Relaxed point defects in ReTe2 (P-1)

Each is one defect in a periodic cell, named by the atoms that it adds and removes. Nearby atoms may have rearranged, and its site needn't be the most stable one. Unless it was free, the lattice is the bulk crystal's, which may come from another functional.

One interstitial Re atom (Re17Te32, charge -1), loosely relaxed in r2SCAN+rVV10:
49
Lattice="1.7903 -7.8823 -7.2727 -8.8252 -1.6177 -7.0136 8.7445 4.6636 -7.0186" pbc="T T T"
Re 2.6 -4 -17.803
Te 0.865 -5.909 -16.546
Te -2.789 -5.675 -16.002
Te 0.774 0.687 -15.878
Te 6.259 -2.765 -15.755
Te -0.872 -2.801 -15.713
Te 2.533 -2.581 -15.535
Re -0.622 -5.248 -14.398
Re 2.362 -5.076 -14.422
Re 4.632 -1.335 -14.193
Re 2.871 1.019 -14.152
Re -5.892 -7.655 -14.086
Re -2.906 -7.478 -14.122
Re -2.452 -1.366 -14.118
Re 0.55 -1.204 -14.112
Te 4.447 -3.876 -13.042
Te -2.563 -3.885 -12.889
Te 0.794 -3.674 -12.788
Te 7.782 -3.678 -12.765
Te 0.888 2.4 -12.742
Te -0.744 -7.051 -12.518
Te 2.647 -0.873 -12.386
Te 9.638 -0.718 -12.141
Te -0.99 -0.561 -12.061
Te 6.036 -0.5 -12.098
Te -4.388 -6.815 -11.968
Te 2.701 -4.412 -9.154
Te -4.329 -4.282 -9.183
Te 6.206 1.936 -9.15
Te 2.584 2.19 -9.076
Te -0.89 -4.047 -8.892
Te 0.952 -1.245 -8.633
Te 0.848 -7.229 -8.45
Te -6.118 -1.169 -8.453
Te -2.757 -0.958 -8.358
Te 4.293 -1.017 -8.439
Re 1.167 -3.659 -7.151
Re 4.618 2.644 -7.178
Re -2.872 -3.479 -7.126
Re 4.14 -3.504 -7.119
Re -0.636 0.276 -7.11
Re 2.337 0.432 -7.075
Re 7.614 2.77 -7.058
Re -1.119 -5.869 -7.05
Te -0.794 -2.211 -5.791
Te 2.553 -1.984 -5.594
Te -4.456 -2.044 -5.532
Te 4.396 0.821 -5.336
Te 0.802 1.179 -5.076

One interstitial Re atom (Re17Te32, charge -3), relaxed in r2SCAN+rVV10:
49
Lattice="1.7903 -7.8823 -7.2727 -8.8252 -1.6177 -7.0136 8.7445 4.6636 -7.0186" pbc="T T T"
Te 0.904 -5.93 -16.347
Te -2.765 -5.662 -16.012
Te 0.778 0.641 -15.948
Te 6.248 -2.768 -15.823
Te -0.84 -2.82 -15.677
Te 2.507 -2.598 -15.469
Re -0.692 -5.278 -14.336
Re 2.447 -5.148 -14.313
Re -5.914 -7.658 -14.172
Re 4.633 -1.332 -14.217
Re 2.852 1.008 -14.226
Re -2.924 -7.475 -14.149
Re -2.427 -1.356 -14.109
Re 0.552 -1.162 -14.104
Te 4.563 -3.836 -13.116
Te -2.607 -3.861 -12.853
Te 7.84 -3.653 -12.815
Te 0.909 2.372 -12.765
Te 0.475 -3.587 -12.583
Te -0.804 -7.085 -12.471
Te 2.654 -0.895 -12.379
Te -4.47 -6.795 -12.099
Te -0.985 -0.466 -12.074
Te 6.04 -0.501 -12.14
Re 2.623 -4.366 -11.614
Te -4.328 -4.311 -9.235
Te 2.682 -4.283 -9.172
Te 6.213 1.885 -9.187
Te -0.904 -4.023 -8.946
Te 2.556 2.207 -8.887
Te 0.843 -7.222 -8.56
Te 0.933 -1.203 -8.595
Te -6.11 -1.166 -8.513
Te -2.754 -0.951 -8.361
Te 4.298 -1.004 -8.412
Re 1.11 -3.635 -7.165
Re -2.891 -3.475 -7.157
Re 4.67 2.617 -7.196
Re -1.122 -5.858 -7.117
Re 4.158 -3.486 -7.136
Re 7.634 2.794 -7.13
Re -0.654 0.277 -7.025
Re 2.361 0.401 -7
Te -0.828 -2.228 -5.786
Te -4.493 -2.061 -5.552
Te 2.541 -2.02 -5.591
Te 0.938 -5.492 -5.348
Te 4.428 0.844 -5.309
Te 0.835 1.034 -4.857

One interstitial Re atom (Re17Te32, charge +2, atomic moments summing to 1 μB), relaxed in r2SCAN+rVV10:
49
Lattice="1.7903 -7.8823 -7.2727 -8.8252 -1.6177 -7.0136 8.7445 4.6636 -7.0186" pbc="T T T"
Re 2.607 -4.024 -17.779
Te 0.855 -5.912 -16.531
Te -2.797 -5.698 -16.001
Te 0.785 0.685 -15.89
Te -0.866 -2.794 -15.735
Te 6.278 -2.735 -15.75
Te 2.538 -2.559 -15.515
Re -0.636 -5.25 -14.411
Re 2.354 -5.093 -14.413
Re -2.456 -1.358 -14.162
Re 4.628 -1.334 -14.169
Re -5.888 -7.631 -14.099
Re -2.897 -7.475 -14.103
Re 0.547 -1.2 -14.117
Re 2.875 1.02 -14.149
Te 4.447 -3.878 -13.031
Te -2.56 -3.867 -12.902
Te 0.78 -3.672 -12.787
Te 7.758 -3.708 -12.773
Te 0.884 2.378 -12.752
Te -0.737 -7.027 -12.514
Te 2.637 -0.864 -12.375
Te 9.698 -0.84 -12.22
Te -1.016 -0.567 -12.082
Te 6.016 -0.515 -12.059
Te -4.387 -6.813 -11.981
Te -4.305 -4.277 -9.164
Te 6.228 1.955 -9.191
Te 2.67 -4.377 -9.125
Te 2.544 2.284 -9.024
Te -0.893 -4.068 -8.851
Te 0.922 -1.271 -8.636
Te 0.846 -7.228 -8.47
Te -6.105 -1.168 -8.455
Te 4.297 -1.024 -8.454
Te -2.763 -0.974 -8.341
Re 4.609 2.653 -7.229
Re 1.158 -3.656 -7.091
Re -2.866 -3.485 -7.084
Re 4.13 -3.507 -7.099
Re -0.628 0.283 -7.128
Re 2.343 0.431 -7.138
Re 7.618 2.772 -7.08
Re -1.108 -5.878 -7.001
Te -0.797 -2.2 -5.775
Te 2.58 -1.955 -5.593
Te -4.456 -2.051 -5.508
Te 4.397 0.841 -5.38
Te 0.833 1.152 -5.103

One interstitial Re atom (Re17Te32, charge -2, atomic moments summing to 0.9 μB), loosely relaxed in r2SCAN+rVV10:
49
Lattice="1.7903 -7.8823 -7.2727 -8.8252 -1.6177 -7.0136 8.7445 4.6636 -7.0186" pbc="T T T"
Te 0.911 -5.923 -16.336
Te -2.769 -5.667 -16.027
Te 0.788 0.626 -15.945
Te 6.252 -2.765 -15.824
Te -0.845 -2.824 -15.69
Te 2.517 -2.591 -15.489
Re -0.705 -5.278 -14.345
Re 2.443 -5.135 -14.291
Re -5.917 -7.658 -14.178
Re -2.924 -7.476 -14.159
Re 4.636 -1.336 -14.207
Re 2.851 1.009 -14.211
Re -2.425 -1.361 -14.113
Re 0.555 -1.18 -14.104
Te 4.591 -3.843 -13.13
Te -2.617 -3.863 -12.851
Te 7.85 -3.656 -12.821
Te 0.904 2.373 -12.758
Te 0.451 -3.587 -12.6
Te -0.812 -7.077 -12.468
Te 2.651 -0.896 -12.384
Te -4.466 -6.793 -12.115
Te -0.984 -0.47 -12.077
Te 6.046 -0.497 -12.132
Re 2.63 -4.31 -11.634
Te -4.333 -4.317 -9.219
Te 2.666 -4.312 -9.16
Te 6.221 1.877 -9.195
Te -0.91 -4.015 -8.942
Te 2.549 2.211 -8.879
Te 0.834 -7.232 -8.56
Te 0.932 -1.204 -8.581
Te -6.106 -1.179 -8.51
Te -2.751 -0.951 -8.36
Te 4.295 -0.999 -8.41
Re 1.106 -3.638 -7.156
Re 4.151 -3.492 -7.151
Re 4.68 2.613 -7.206
Re -1.122 -5.853 -7.113
Re -2.894 -3.475 -7.148
Re 7.641 2.784 -7.135
Re -0.657 0.286 -7.02
Re 2.357 0.412 -6.991
Te -0.829 -2.221 -5.778
Te 2.547 -2.021 -5.59
Te -4.492 -2.054 -5.547
Te 0.938 -5.5 -5.347
Te 4.437 0.843 -5.312
Te 0.836 1.045 -4.852

One interstitial Te atom (Re16Te33, charge +2), loosely relaxed in r2SCAN+rVV10:
49
Lattice="1.7903 -7.8823 -7.2727 -8.8252 -1.6177 -7.0136 8.7445 4.6636 -7.0186" pbc="T T T"
Te 0.981 -0.902 -17.573
Te 1.004 -5.881 -16.266
Te -2.582 -5.62 -15.998
Te 6.223 -2.788 -15.718
Te -0.741 -2.738 -15.468
Te 0.859 0.93 -15.516
Te 2.556 -2.523 -15.27
Re -5.761 -7.624 -14.299
Re -0.543 -5.233 -14.22
Re -4.565 -5.098 -14.228
Re 2.437 -5.076 -14.185
Re -2.773 -7.432 -14.146
Re 4.697 -1.305 -14.076
Re -2.363 -1.296 -13.961
Re 3 1.056 -14.018
Re -1.164 1.228 -13.901
Re 0.651 -1.122 -13.842
Te 4.525 -3.828 -12.899
Te -2.525 -3.854 -12.834
Te 7.807 -3.597 -12.683
Te 0.848 -3.652 -12.572
Te 1.024 2.465 -12.634
Te -0.704 -7.065 -12.412
Te -4.398 -6.771 -12.174
Te 2.797 -0.774 -12.178
Te 6.207 -0.463 -12.072
Te -0.962 -0.463 -11.859
Te 2.865 -4.308 -9.323
Te -4.3 -4.306 -9.108
Te -0.896 -3.997 -9.003
Te 6.299 1.984 -9.01
Te 2.598 2.288 -8.764
Te 1.047 -1.121 -8.605
Te 0.874 -7.242 -8.548
Te -5.902 -1.175 -8.503
Te -2.624 -0.946 -8.285
Te 4.416 -0.922 -8.337
Re 1.246 -3.648 -7.343
Re -1.097 -5.829 -7.164
Re -2.791 -3.464 -7.101
Re -0.544 0.294 -6.989
Re 2.438 0.458 -6.955
Re 4.676 2.658 -7.038
Te -0.654 -2.253 -5.877
Te 1.046 -5.678 -5.679
Te 2.63 -2.044 -5.705
Te -4.322 -1.984 -5.463
Te 4.48 0.851 -5.18
Te 0.889 1.102 -4.909

One interstitial Te atom (Re16Te33, charge -2), loosely relaxed in r2SCAN+rVV10:
49
Lattice="1.7903 -7.8823 -7.2727 -8.8252 -1.6177 -7.0136 8.7445 4.6636 -7.0186" pbc="T T T"
Te 0.889 -6.032 -16.369
Te -2.793 -5.692 -15.987
Te 0.706 0.622 -16.038
Te 6.249 -2.844 -15.825
Te -0.879 -2.867 -15.706
Te 2.508 -2.592 -15.614
Re 2.37 -5.122 -14.374
Re -0.663 -5.3 -14.344
Re 4.621 -1.362 -14.317
Re 0.564 -1.213 -14.178
Re -2.931 -7.51 -14.141
Re -2.422 -1.41 -14.072
Re -5.939 -7.757 -14.013
Te 4.476 -3.879 -13.161
Te -2.568 -3.928 -12.858
Te 7.798 -3.711 -12.817
Te 0.79 -3.645 -12.777
Te 0.921 2.28 -12.774
Te -0.82 -7.113 -12.466
Te 2.622 -0.547 -12.545
Te 9.608 -0.884 -12.31
Te 5.983 -0.535 -12.203
Te -4.439 -6.833 -12.055
Te -0.932 -0.555 -12.088
Te 3.108 -2.519 -10.734
Te -4.251 -4.354 -9.364
Te 6.179 1.812 -9.17
Te 2.591 -4.646 -9.09
Te -0.885 -4.05 -8.949
Te 2.533 2.127 -8.898
Te 0.886 -1.275 -8.552
Te 0.827 -7.304 -8.501
Te -6.149 -1.125 -8.547
Te -2.769 -0.973 -8.372
Te 4.3 -1.025 -8.257
Re -5.881 -3.588 -7.449
Re -2.894 -3.504 -7.227
Re 4.633 2.558 -7.202
Re -1.14 -5.908 -7.136
Re 1.137 -3.71 -7.129
Re 4.115 -3.567 -7.115
Re 7.631 2.723 -7.122
Re -0.683 0.252 -6.992
Re 2.341 0.379 -6.976
Te -0.853 -2.279 -5.783
Te -4.523 -2.102 -5.643
Te 2.518 -2.07 -5.554
Te 4.425 0.835 -5.265
Te 0.795 1.169 -4.99

One interstitial Te atom (Re16Te33, charge -4), relaxed in r2SCAN+rVV10:
49
Lattice="1.7903 -7.8823 -7.2727 -8.8252 -1.6177 -7.0136 8.7445 4.6636 -7.0186" pbc="T T T"
Te 0.941 -6.021 -16.499
Te -2.732 -5.693 -16.161
Te 0.701 0.705 -15.929
Te -0.833 -2.788 -15.798
Te 6.103 -2.815 -15.675
Te 2.498 -2.555 -15.564
Re -0.607 -5.248 -14.508
Re 2.353 -5.112 -14.415
Re -3.023 -7.492 -14.307
Re -5.98 -7.593 -14.194
Re -2.436 -1.351 -14.179
Re 0.515 -1.179 -14.165
Re 2.764 1.025 -14.177
Re 4.509 -1.356 -14.083
Re 7.352 -1.393 -13.876
Te -2.528 -3.868 -13.081
Te 4.376 -3.906 -12.978
Te -0.848 -7.33 -12.753
Te 0.785 -3.648 -12.841
Te 7.722 -3.765 -12.655
Te 0.823 2.427 -12.72
Te 2.519 -0.819 -12.348
Te -4.448 -6.76 -12.215
Te -0.977 -0.575 -12.074
Te 5.865 -0.503 -11.913
Te -0.953 -5.441 -10.734
Te 2.649 -4.327 -9.261
Te -4.312 -4.323 -9.105
Te 6.138 2.006 -9.147
Te 2.552 2.237 -8.89
Te 1.045 -1.166 -8.65
Te -6.237 -1.206 -8.566
Te 4.304 -0.951 -8.46
Te 0.67 -7.228 -8.36
Te -0.865 -4.003 -8.391
Te -2.787 -1.05 -8.392
Re 4.194 -3.476 -7.265
Re 1.385 -3.424 -7.165
Re -0.605 0.236 -7.148
Re 4.573 2.584 -7.101
Re -3 -3.497 -6.967
Re 2.392 0.46 -7.002
Re 7.581 2.785 -7.041
Te -0.748 -2.202 -5.755
Te -4.63 -2.005 -5.52
Te 2.723 -1.955 -5.535
Te 0.858 -5.327 -5.417
Te 4.466 0.762 -5.285
Te 0.743 1.138 -5.045

One interstitial Te atom (Re16Te33, charge +1, atomic moments summing to 0.9 μB), relaxed in r2SCAN+rVV10:
49
Lattice="1.7903 -7.8823 -7.2727 -8.8252 -1.6177 -7.0136 8.7445 4.6636 -7.0186" pbc="T T T"
Te 1.007 -5.88 -16.269
Te -2.582 -5.622 -16.002
Te 6.217 -2.788 -15.72
Te -0.741 -2.725 -15.48
Te 0.855 0.938 -15.514
Te 2.55 -2.517 -15.275
Re -5.751 -7.628 -14.303
Re -0.539 -5.23 -14.222
Re -4.565 -5.103 -14.232
Re 2.435 -5.075 -14.187
Re -2.772 -7.438 -14.149
Re 4.69 -1.305 -14.074
Re -2.363 -1.29 -13.956
Re 3.006 1.06 -14.008
Re -1.177 1.237 -13.894
Re 0.644 -1.125 -13.833
Te 4.522 -3.827 -12.898
Te -2.522 -3.854 -12.835
Te 7.802 -3.588 -12.676
Te 0.846 -3.644 -12.575
Te 1.022 2.468 -12.628
Te -0.705 -7.063 -12.415
Te -4.397 -6.773 -12.173
Te 2.792 -0.768 -12.168
Te 6.211 -0.467 -12.075
Te -0.968 -0.447 -11.848
Te -7.734 -5.557 -10.566
Te 2.866 -4.32 -9.329
Te -4.306 -4.302 -9.103
Te -0.891 -4.001 -9.006
Te 6.297 1.989 -9.009
Te 2.598 2.289 -8.763
Te 0.875 -7.244 -8.555
Te 1.048 -1.131 -8.601
Te -5.903 -1.185 -8.508
Te -2.624 -0.95 -8.285
Te 4.418 -0.92 -8.338
Re 1.254 -3.647 -7.342
Re -1.109 -5.834 -7.174
Re -2.787 -3.465 -7.103
Re -0.545 0.293 -6.989
Re 2.434 0.457 -6.957
Re 4.671 2.664 -7.034
Te -0.65 -2.26 -5.872
Te 1.048 -5.709 -5.675
Te 2.638 -2.048 -5.699
Te -4.318 -1.985 -5.461
Te 4.478 0.85 -5.179
Te 0.887 1.101 -4.91

One interstitial Te atom (Re16Te33, charge -1, atomic moments summing to 0.8 μB), loosely relaxed in r2SCAN+rVV10:
49
Lattice="1.7903 -7.8823 -7.2727 -8.8252 -1.6177 -7.0136 8.7445 4.6636 -7.0186" pbc="T T T"
Te 0.88 -6.027 -16.364
Te -2.789 -5.694 -15.99
Te 0.714 0.615 -16.034
Te 6.244 -2.845 -15.823
Te -0.883 -2.869 -15.707
Te 2.507 -2.599 -15.615
Re 2.362 -5.122 -14.368
Re -0.667 -5.299 -14.339
Re 4.618 -1.363 -14.314
Re 0.555 -1.218 -14.18
Re -2.926 -7.512 -14.146
Re -2.419 -1.406 -14.075
Re -5.925 -7.756 -14.039
Te 4.477 -3.888 -13.154
Te -2.573 -3.924 -12.858
Te 0.784 -3.651 -12.777
Te 7.799 -3.715 -12.822
Te 0.918 2.283 -12.772
Te 2.61 -0.576 -12.559
Te -0.823 -7.11 -12.46
Te 9.622 -0.88 -12.328
Te 5.991 -0.54 -12.204
Te -4.436 -6.833 -12.07
Te -0.935 -0.554 -12.087
Te 3.127 -2.499 -10.718
Te -4.263 -4.345 -9.352
Te 6.186 1.82 -9.17
Te 2.589 -4.637 -9.094
Te -0.896 -4.052 -8.95
Te 2.528 2.137 -8.887
Te -6.134 -1.132 -8.552
Te 0.828 -7.306 -8.51
Te 0.882 -1.261 -8.544
Te -2.765 -0.975 -8.371
Te 4.298 -1.026 -8.249
Re -5.883 -3.589 -7.421
Re -2.895 -3.507 -7.221
Re 4.634 2.558 -7.202
Re -1.137 -5.909 -7.142
Re 1.132 -3.7 -7.138
Re 4.115 -3.568 -7.12
Re 7.634 2.725 -7.123
Re -0.685 0.252 -6.992
Re 2.336 0.38 -6.977
Te -0.853 -2.277 -5.785
Te -4.514 -2.099 -5.629
Te 2.523 -2.071 -5.559
Te 4.429 0.831 -5.271
Te 0.792 1.162 -4.989

One interstitial Te atom (Re16Te33, charge -3, atomic moments summing to 0.9 μB), loosely relaxed in r2SCAN+rVV10:
49
Lattice="1.7903 -7.8823 -7.2727 -8.8252 -1.6177 -7.0136 8.7445 4.6636 -7.0186" pbc="T T T"
Te 0.931 -6.012 -16.48
Te -2.737 -5.682 -16.151
Te 0.702 0.713 -15.934
Te -0.841 -2.789 -15.795
Te 6.118 -2.811 -15.678
Te 2.499 -2.558 -15.578
Re -0.625 -5.268 -14.474
Re 2.359 -5.118 -14.417
Re -2.991 -7.488 -14.291
Re -5.977 -7.593 -14.193
Re -2.443 -1.346 -14.19
Re 0.518 -1.177 -14.172
Re 2.764 1.028 -14.179
Re 4.509 -1.362 -14.087
Re 7.347 -1.416 -13.849
Te -2.555 -3.854 -13.087
Te 4.38 -3.907 -12.984
Te 0.809 -3.635 -12.856
Te -0.843 -7.32 -12.724
Te 0.823 2.43 -12.723
Te 7.727 -3.787 -12.646
Te 2.521 -0.822 -12.356
Te -4.444 -6.754 -12.215
Te -0.986 -0.58 -12.087
Te 5.854 -0.504 -11.912
Te -0.96 -5.327 -10.739
Te 2.661 -4.342 -9.271
Te 6.142 2.014 -9.152
Te -4.313 -4.325 -9.102
Te 2.554 2.227 -8.895
Te 1.032 -1.164 -8.657
Te -6.223 -1.202 -8.562
Te 4.297 -0.952 -8.467
Te 0.668 -7.23 -8.362
Te -2.78 -1.056 -8.386
Te -0.858 -4.064 -8.348
Re 4.188 -3.477 -7.269
Re 1.387 -3.426 -7.185
Re -0.621 0.234 -7.141
Re 4.57 2.583 -7.11
Re -2.992 -3.499 -6.973
Re 2.388 0.456 -7.007
Re 7.58 2.785 -7.046
Te -0.74 -2.208 -5.753
Te -4.631 -2.013 -5.523
Te 2.717 -1.963 -5.543
Te 0.863 -5.323 -5.419
Te 4.458 0.767 -5.294
Te 0.743 1.133 -5.047

Re in place of one Te atom (Re17Te31, charge +1), relaxed in r2SCAN+rVV10:
48
Lattice="1.7903 -7.8823 -7.2727 -8.8252 -1.6177 -7.0136 8.7445 4.6636 -7.0186" pbc="T T T"
Te 0.948 -5.965 -16.35
Te -2.717 -5.624 -16.056
Te 0.735 0.634 -15.943
Te -0.836 -2.788 -15.708
Te 2.523 -2.588 -15.548
Re 6.254 -2.841 -15.283
Re -5.945 -7.622 -14.262
Re -0.628 -5.257 -14.344
Re 2.378 -5.093 -14.291
Re 2.834 1.004 -14.258
Re -2.915 -7.476 -14.241
Re 4.663 -1.385 -14.195
Re -2.428 -1.348 -14.113
Re 0.576 -1.182 -14.089
Te 4.431 -3.857 -12.96
Te -2.575 -3.869 -12.9
Te 0.903 2.411 -12.793
Te 7.912 -3.654 -12.667
Te 0.766 -3.646 -12.729
Te -0.844 -7.076 -12.499
Te 2.629 -0.764 -12.366
Te -4.463 -6.788 -12.216
Te -0.976 -0.512 -12.06
Te 6.031 -0.494 -12.064
Te 2.697 -4.319 -9.287
Te -4.321 -4.397 -9.236
Te 6.117 2 -9.115
Te -0.913 -4.078 -8.946
Te 2.575 2.321 -8.825
Te 0.713 -7.277 -8.635
Te -6.125 -1.184 -8.585
Te 0.955 -1.162 -8.61
Te -2.74 -0.99 -8.376
Te 4.304 -0.952 -8.441
Re 1.18 -3.611 -7.248
Re -2.891 -3.522 -7.163
Re 4.153 -3.48 -7.235
Re -1.206 -5.897 -7.105
Re 7.621 2.792 -7.088
Re -0.658 0.256 -7.027
Re 2.365 0.451 -7
Re 4.645 2.706 -7.023
Te -0.803 -2.265 -5.809
Te -4.511 -2.053 -5.617
Te 2.576 -2.014 -5.641
Te 1.006 -5.42 -5.39
Te 4.443 0.773 -5.266
Te 0.788 1.107 -4.978

Re in place of one Te atom (Re17Te31, charge +3), relaxed in r2SCAN+rVV10:
48
Lattice="1.7903 -7.8823 -7.2727 -8.8252 -1.6177 -7.0136 8.7445 4.6636 -7.0186" pbc="T T T"
Te 0.954 -5.946 -16.404
Te -2.726 -5.654 -16.108
Te 0.71 0.629 -15.93
Te -0.843 -2.776 -15.715
Te 2.525 -2.593 -15.498
Re 6.38 -2.864 -15.148
Re -0.637 -5.271 -14.397
Re -2.933 -7.48 -14.275
Re 2.372 -5.11 -14.311
Re 2.821 0.988 -14.252
Re 4.692 -1.41 -14.195
Re -2.436 -1.349 -14.128
Re 0.567 -1.188 -14.081
Te -2.587 -3.893 -12.964
Te 4.41 -3.884 -12.976
Te 0.745 -3.675 -12.753
Te 0.895 2.414 -12.808
Te 7.889 -3.666 -12.663
Te -0.843 -7.084 -12.552
Te 2.634 -0.775 -12.363
Te -4.478 -6.781 -12.258
Te -0.994 -0.561 -12.043
Te 5.993 -0.478 -12.025
Te 2.677 -4.336 -9.331
Te -4.318 -4.403 -9.218
Te 6.102 2.039 -9.103
Te -0.954 -4.088 -8.955
Te 2.6 2.363 -8.822
Te 0.67 -7.292 -8.606
Te -6.147 -1.199 -8.588
Te 0.951 -1.164 -8.644
Te -2.757 -1.003 -8.395
Te 4.306 -0.954 -8.445
Re 2.855 -6.007 -7.276
Re 1.152 -3.628 -7.295
Re 4.143 -3.498 -7.285
Re -2.901 -3.527 -7.145
Re -0.665 0.26 -7.085
Re 7.606 2.775 -7.05
Re -1.16 -5.805 -7.016
Re 2.354 0.44 -7.046
Re 4.635 2.661 -6.978
Te -0.817 -2.249 -5.868
Te 2.565 -2.041 -5.695
Te -4.524 -2.049 -5.633
Te 1.026 -5.369 -5.373
Te 4.419 0.708 -5.269
Te 0.774 1.07 -5.013

Re in place of one Te atom (Re17Te31, charge -1, atomic moments summing to 1.8 μB), loosely relaxed in r2SCAN+rVV10:
48
Lattice="1.7903 -7.8823 -7.2727 -8.8252 -1.6177 -7.0136 8.7445 4.6636 -7.0186" pbc="T T T"
Te 0.943 -5.952 -16.363
Te -2.72 -5.625 -16.067
Te 0.736 0.623 -15.93
Te -0.826 -2.79 -15.709
Te 2.543 -2.586 -15.525
Re 6.189 -3.013 -15.427
Re -0.633 -5.256 -14.351
Re -5.941 -7.624 -14.275
Re 2.369 -5.092 -14.298
Re -2.92 -7.476 -14.246
Re 4.673 -1.382 -14.161
Re 2.826 1.007 -14.238
Re -2.425 -1.363 -14.111
Re 0.571 -1.193 -14.077
Te -2.58 -3.881 -12.905
Te 4.449 -3.861 -12.938
Te 0.887 2.415 -12.797
Te 0.766 -3.652 -12.73
Te 7.857 -3.644 -12.692
Te -0.846 -7.088 -12.514
Te 2.653 -0.798 -12.374
Te -4.483 -6.791 -12.221
Te -0.983 -0.505 -12.057
Te 6.043 -0.469 -12.074
Te 2.688 -4.333 -9.301
Te -4.319 -4.424 -9.219
Te 6.144 1.977 -9.128
Te -0.942 -4.088 -8.958
Te 2.551 2.362 -8.852
Te 0.687 -7.264 -8.604
Te -6.126 -1.198 -8.584
Te 0.945 -1.161 -8.641
Te -2.75 -0.992 -8.392
Te 4.301 -0.952 -8.445
Re 1.188 -3.595 -7.266
Re -2.905 -3.51 -7.167
Re 4.148 -3.483 -7.243
Re -1.25 -5.914 -7.128
Re 7.613 2.789 -7.086
Re -0.663 0.261 -7.047
Re 2.352 0.444 -7.017
Re 4.642 2.667 -7.05
Te -0.801 -2.257 -5.834
Te 2.573 -2.012 -5.651
Te -4.514 -2.047 -5.608
Te 0.948 -5.443 -5.444
Te 4.436 0.747 -5.257
Te 0.783 1.102 -4.993

Re in place of one Te atom (Re17Te31, charge -3), loosely relaxed in r2SCAN+rVV10:
48
Lattice="1.7903 -7.8823 -7.2727 -8.8252 -1.6177 -7.0136 8.7445 4.6636 -7.0186" pbc="T T T"
Te 0.935 -5.941 -16.352
Te -2.696 -5.629 -16.059
Te 0.727 0.622 -15.931
Te -0.84 -2.784 -15.7
Te 2.503 -2.596 -15.514
Re 6.144 -3.12 -15.434
Re -5.924 -7.597 -14.306
Re -0.63 -5.257 -14.328
Re 2.341 -5.087 -14.275
Re -2.901 -7.484 -14.238
Re 7.316 -1.452 -14.221
Re 4.576 -1.402 -14.17
Re 2.819 1.018 -14.246
Re -2.419 -1.36 -14.091
Re 0.555 -1.186 -14.066
Te -2.574 -3.876 -12.887
Te 4.428 -3.874 -12.9
Te 0.886 2.445 -12.813
Te 7.869 -3.655 -12.659
Te 0.753 -3.643 -12.712
Te -0.833 -7.108 -12.495
Te 2.637 -0.782 -12.369
Te -4.499 -6.795 -12.228
Te 6.024 -0.51 -12.095
Te -0.988 -0.492 -12.037
Te 2.747 -4.32 -9.353
Te -4.324 -4.438 -9.223
Te 6.139 2.022 -9.129
Te -0.876 -4.16 -8.892
Te 2.535 2.435 -8.833
Te 0.988 -1.099 -8.675
Te 0.701 -7.27 -8.626
Te -6.113 -1.188 -8.59
Te -2.729 -1.014 -8.388
Te 4.311 -0.926 -8.419
Re 1.323 -3.489 -7.33
Re -2.902 -3.55 -7.177
Re 4.178 -3.469 -7.241
Re 7.616 2.792 -7.077
Re -0.655 0.261 -7.048
Re 2.362 0.467 -6.99
Re 4.67 2.683 -7.009
Te -0.755 -2.278 -5.879
Te 0.871 -5.377 -5.579
Te -4.493 -2.063 -5.61
Te 2.6 -1.984 -5.63
Te 4.439 0.757 -5.207
Te 0.781 1.098 -4.979

Re in place of one Te atom (Re17Te31, charge +2, atomic moments summing to 0.8 μB), relaxed in r2SCAN+rVV10:
48
Lattice="1.7903 -7.8823 -7.2727 -8.8252 -1.6177 -7.0136 8.7445 4.6636 -7.0186" pbc="T T T"
Te 0.95 -5.95 -16.387
Te -2.724 -5.646 -16.087
Te 0.715 0.636 -15.931
Te -0.847 -2.785 -15.715
Te 2.524 -2.595 -15.523
Re 6.368 -2.885 -15.187
Re -0.634 -5.267 -14.376
Re -2.932 -7.483 -14.266
Re 2.371 -5.107 -14.305
Re 2.825 1.002 -14.257
Re 4.694 -1.418 -14.211
Re -2.435 -1.36 -14.11
Re 0.571 -1.189 -14.09
Te 4.417 -3.89 -12.951
Te -2.585 -3.894 -12.93
Te 0.897 2.412 -12.784
Te 0.753 -3.666 -12.743
Te 7.894 -3.655 -12.679
Te -0.848 -7.089 -12.54
Te 2.636 -0.768 -12.382
Te -4.473 -6.786 -12.25
Te 5.993 -0.462 -12.056
Te -0.98 -0.544 -12.049
Te 2.686 -4.336 -9.32
Te -4.339 -4.408 -9.231
Te 6.102 2.004 -9.099
Te -0.945 -4.067 -8.969
Te 2.595 2.353 -8.809
Te 0.679 -7.287 -8.639
Te -6.152 -1.191 -8.594
Te 0.956 -1.16 -8.644
Te 4.302 -0.957 -8.454
Te -2.76 -0.997 -8.407
Re 2.856 -6.01 -7.268
Re 1.148 -3.623 -7.299
Re 4.142 -3.488 -7.268
Re -2.904 -3.516 -7.169
Re -1.169 -5.807 -7.056
Re -0.669 0.252 -7.072
Re 7.608 2.78 -7.063
Re 2.357 0.432 -7.026
Re 4.639 2.653 -6.975
Te -0.815 -2.252 -5.845
Te 2.555 -2.035 -5.673
Te -4.521 -2.048 -5.627
Te 1.007 -5.38 -5.396
Te 4.422 0.701 -5.26
Te 0.772 1.074 -5.006
